Relaxed point defects in BiOS (I4/mmm)

Each is one defect in a periodic cell, named by the atoms that it adds and removes. Nearby atoms may have rearranged, and its site needn't be the most stable one. Unless it was free, the lattice is the bulk crystal's, which may come from another functional.

Pb in place of one Bi atom (Bi17O18PbS18, charge +1), relaxed in r2SCAN+rVV10:
54
Lattice="-5.8726 -5.8726 -7.2889 -5.8726 5.8726 -7.2889 5.8726 -5.8726 -7.2889" pbc="T T T"
O -3.88 -5.873 -18.186
O -5.874 -3.868 -18.227
Bi -3.925 -3.929 -16.982
S -1.954 -9.778 -15.603
S -1.974 -5.867 -15.595
S -1.956 -1.966 -15.602
S -5.866 -1.944 -15.598
S -1.97 -9.761 -13.567
S -1.975 -1.99 -13.567
S -1.976 -5.874 -13.537
S -5.869 -1.957 -13.541
Pb -0.002 0.002 -12.357
Bi 0.003 -7.829 -12.19
Bi -7.824 -3.918 -12.196
Bi -3.919 -3.915 -12.193
Bi -0.001 -3.921 -12.194
Bi -7.826 0 -12.186
Bi -3.919 -0.003 -12.185
O -1.972 -7.818 -10.93
O 1.979 -7.824 -10.931
O -3.951 -5.873 -10.939
O 0.006 -5.872 -10.925
O -5.873 -3.926 -10.887
O -1.975 -3.929 -10.932
O 1.981 -3.925 -10.931
O -7.82 -1.968 -10.948
O -3.92 -1.972 -10.946
O -0.001 -2.011 -10.939
O -5.867 0 -10.905
O -1.996 -0.003 -10.89
O -7.821 1.967 -10.947
O -3.916 1.97 -10.949
Bi -1.945 -5.874 -9.662
Bi 1.949 -5.872 -9.662
Bi -5.876 -1.949 -9.651
Bi -1.941 -1.941 -9.693
Bi 1.937 -1.942 -9.693
Bi -1.94 1.939 -9.695
Bi -5.873 1.948 -9.65
S -3.922 -3.914 -8.315
S 0.007 -3.926 -8.309
S -3.891 0 -8.303
S -0.002 0.001 -8.319
S -3.914 3.913 -8.314
S -3.899 -3.896 -6.278
S 0.005 -3.924 -6.251
S 0 -0.002 -6.281
S -3.894 3.891 -6.278
S -3.888 -0.004 -6.247
Bi -1.949 -1.959 -4.906
Bi 1.955 -1.957 -4.905
O -1.919 -0.003 -3.661
O 0.001 -1.95 -3.603
Bi 0 -0.002 -2.366

Pb in place of one Bi atom (Bi49O50PbS50, atomic moments summing to 0.7 μB), relaxed in r2SCAN+rVV10:
150
Lattice="0 0 -14.5777 -9.7877 -9.7877 -7.2889 -9.7877 9.7877 -7.2889" pbc="T T T"
O -15.652 -1.974 -25.523
O -17.557 -0.001 -25.486
O -15.652 1.973 -25.522
Bi -13.707 -1.959 -24.236
Bi -13.707 1.959 -24.236
S -11.742 -3.915 -22.894
S -15.658 0 -22.882
S -11.747 0 -22.891
S -11.741 3.914 -22.895
S -11.754 -3.903 -20.834
S -15.653 -0.001 -20.823
S -11.741 -0.001 -20.83
S -11.754 3.901 -20.834
Pb -9.786 9.787 -19.666
Bi -9.787 -5.879 -19.478
Bi -13.698 -1.955 -19.491
Bi -9.788 -1.962 -19.491
Bi -13.698 1.955 -19.492
Bi -9.788 1.962 -19.492
Bi -9.789 5.879 -19.478
O -9.788 -7.771 -18.195
O -11.759 -5.863 -18.234
O -7.813 -5.863 -18.235
O -13.712 -3.907 -18.213
O -9.79 -3.921 -18.211
O -5.866 -3.907 -18.213
O -15.664 -1.954 -18.222
O -11.742 -1.96 -18.219
O -7.829 -1.96 -18.22
O -17.628 0 -18.211
O -13.703 0 -18.212
O -9.79 0 -18.218
O -5.876 0 -18.213
O -15.665 1.952 -18.222
O -11.742 1.959 -18.22
O -7.829 1.959 -18.22
O -13.712 3.906 -18.213
O -9.79 3.921 -18.212
O -5.866 3.907 -18.214
O -11.758 5.862 -18.233
O -7.813 5.862 -18.235
O -9.787 7.771 -18.195
Bi -7.845 -7.846 -16.979
Bi -7.845 7.845 -16.98
Bi -11.746 -3.921 -16.946
Bi -7.828 -3.921 -16.947
Bi -3.913 -3.915 -16.948
Bi -15.653 0 -16.947
Bi -11.739 0 -16.945
Bi -7.836 -0.001 -16.945
Bi -3.922 -0.001 -16.949
Bi -11.747 3.919 -16.946
Bi -7.83 3.919 -16.947
Bi -3.914 3.914 -16.948
S -9.787 -5.874 -15.594
S -5.864 -5.865 -15.605
S -17.614 -1.958 -15.613
S -13.701 -1.957 -15.605
S -9.786 -1.96 -15.603
S -5.872 -1.956 -15.606
S -1.959 -1.959 -15.613
S -17.613 1.958 -15.613
S -13.701 1.956 -15.606
S -9.786 1.96 -15.603
S -5.872 1.956 -15.606
S -1.96 1.961 -15.613
S -9.786 5.874 -15.594
S -5.864 5.864 -15.605
S -2.013 -2.01 -13.565
S -2.012 2.008 -13.565
S -9.79 -5.866 -13.535
S -5.883 -5.881 -13.548
S -13.69 -1.967 -13.545
S -9.79 -1.952 -13.541
S -5.889 -1.967 -13.546
S -13.69 1.966 -13.545
S -9.79 1.951 -13.541
S -5.888 1.966 -13.546
S -9.789 5.866 -13.535
S -5.883 5.879 -13.548
Bi -7.829 -7.83 -12.203
Bi -11.742 -3.911 -12.203
Bi -7.833 -3.912 -12.204
Bi -3.926 -3.927 -12.207
Bi -15.667 0.001 -12.188
Bi -11.75 0.001 -12.203
Bi -7.827 0 -12.203
Bi -3.909 0 -12.19
Bi -11.743 3.912 -12.204
Bi -7.834 3.911 -12.204
Bi -3.925 3.926 -12.206
Bi -7.829 7.831 -12.202
O -9.788 -7.842 -10.928
O -11.743 -5.879 -10.933
O -7.837 -5.88 -10.934
O -13.694 -3.924 -10.927
O -9.786 -3.914 -10.924
O -5.88 -3.923 -10.927
O -11.75 -1.957 -10.931
O -7.831 -1.957 -10.931
O -3.927 -1.973 -10.945
O -13.708 -0.001 -10.923
O -9.786 -0.001 -10.93
O -5.865 0 -10.924
O -2.018 0 -10.911
O -11.749 1.956 -10.931
O -7.831 1.957 -10.931
O -3.927 1.974 -10.945
O -13.693 3.923 -10.926
O -9.786 3.913 -10.924
O -5.88 3.923 -10.928
O -11.743 5.879 -10.934
O -7.837 5.879 -10.934
O -9.787 7.841 -10.928
Bi -9.788 -5.866 -9.661
Bi -5.874 -5.874 -9.66
Bi -9.788 -1.952 -9.656
Bi -5.868 -1.96 -9.659
Bi -1.942 -1.943 -9.692
Bi -1.942 1.941 -9.692
Bi -9.788 1.952 -9.656
Bi -5.869 1.959 -9.659
Bi -9.788 5.866 -9.661
Bi -5.875 5.873 -9.66
S -7.832 -3.914 -8.317
S -3.923 -3.924 -8.318
S -7.826 0 -8.314
S -3.914 0 -8.306
S 0.001 0 -8.338
S -7.832 3.915 -8.318
S -3.922 3.924 -8.318
S -7.775 -7.775 -6.276
S -7.824 -3.902 -6.257
S -3.907 -3.905 -6.261
S -7.837 -0.001 -6.253
S -0.001 0 -6.282
S -7.825 3.902 -6.258
S -3.907 3.905 -6.261
S -7.777 7.775 -6.277
S -3.924 0 -6.247
Bi -5.862 -5.861 -4.918
Bi -5.877 -1.955 -4.915
Bi -1.959 -1.958 -4.915
Bi -5.877 1.955 -4.915
Bi -1.959 1.957 -4.914
Bi -5.862 5.861 -4.918
O -3.908 -1.953 -3.645
O -1.949 0 -3.635
O -3.908 1.952 -3.645
Bi -0.001 0 -2.369
